Relaxed structures: P4/mmm TiAl(101) on P63/mmc MoS2(0001)

2 cells of TiAl(101) on 3 of MoS2(0001), with [1-1-1] along [1-100]; the film is strained by −2.0% and −3.5% in the plane and +1.1% along its normal. The learned potential PET-MAD placed the film on the substrate, for up to three pairs of terminations. DFT then relaxed up to 6 Å on each side of the interface, with the rest of the substrate held and the rest of the film rigid, and the same atoms of each slab alone.

The interface (10 Al, 12 Mo, 24 S and 10 Ti atoms), relaxed in r2SCAN+rVV10:
56
Lattice="0 5.4989 0 -4.7622 -2.7494 0 0 0 48" pbc="T T F"
S -3.176 -1.832 7.397
S -1.589 0.918 7.397
S -0.001 3.667 7.397
Mo -1.59 -0.916 8.953
Mo -3.177 1.833 8.953
Mo -0.002 1.833 8.953
S -3.177 -1.831 10.508
S -1.589 0.918 10.508
S -0.002 3.668 10.508
S -1.587 -0.916 13.558
S -3.175 1.833 13.558
S 0 1.833 13.558
Mo -3.175 -1.833 15.114
Mo -1.587 0.916 15.114
Mo 0 3.666 15.114
S -1.587 -0.916 16.669
S -3.175 1.833 16.669
S 0 1.833 16.669
S -3.175 -1.833 19.759
S -1.587 0.916 19.759
S 0 3.666 19.759
Mo -1.587 -0.916 21.315
Mo -3.175 1.833 21.315
Mo 0 1.833 21.315
S -3.175 -1.833 22.871
S -1.587 0.916 22.871
S 0 3.666 22.871
S -3.195 1.829 25.871
S -0.014 1.868 25.87
S -1.566 4.562 25.871
Mo -3.186 -1.825 27.393
Mo -1.596 0.909 27.394
Mo -4.754 0.926 27.455
S -1.637 -0.912 29.024
S -0.033 1.795 29.017
S -3.114 1.885 29.077
Ti -0.06 3.6 30.661
Al -2.497 -0.548 31.41
Al -0.062 0.841 31.419
Ti -2.502 2.184 31.396
Al -3.27 0.785 33.632
Al -0.861 2.175 33.623
Ti -0.881 4.916 33.596
Ti -3.248 3.526 33.748
Ti -4.051 -0.582 35.983
Ti -1.67 0.793 35.983
Al -4.051 2.169 35.986
Al -1.67 3.544 35.986
Al -2.456 -0.593 38.317
Al -0.075 0.782 38.317
Ti -2.456 2.156 38.296
Ti -0.075 3.53 38.296
Ti -3.245 3.526 40.602
Ti -0.864 4.9 40.602
Al -3.236 0.763 40.739
Al -0.855 2.138 40.739

The strained slab of P4/mmm TiAl(101) alone (10 Al and 10 Ti atoms), relaxed in r2SCAN+rVV10:
20
Lattice="0 5.4989 0 -4.7622 -2.7494 0 0 0 23.04" pbc="T T F"
Al -2.466 -0.535 6.788
Al -0.085 0.84 6.788
Ti -2.462 2.205 6.931
Ti -0.081 3.58 6.931
Al -3.241 0.804 9.189
Al -0.86 2.179 9.189
Ti -3.245 3.564 9.196
Ti -0.864 4.938 9.196
Ti -4.026 -0.593 11.518
Ti -1.645 0.782 11.518
Al -4.026 2.158 11.521
Al -1.645 3.533 11.521
Ti -2.431 2.145 13.83
Ti -0.05 3.52 13.83
Al -2.43 -0.603 13.851
Al -0.05 0.771 13.851
Ti -3.22 3.515 16.136
Ti -0.839 4.889 16.136
Al -3.211 0.752 16.273
Al -0.83 2.127 16.273
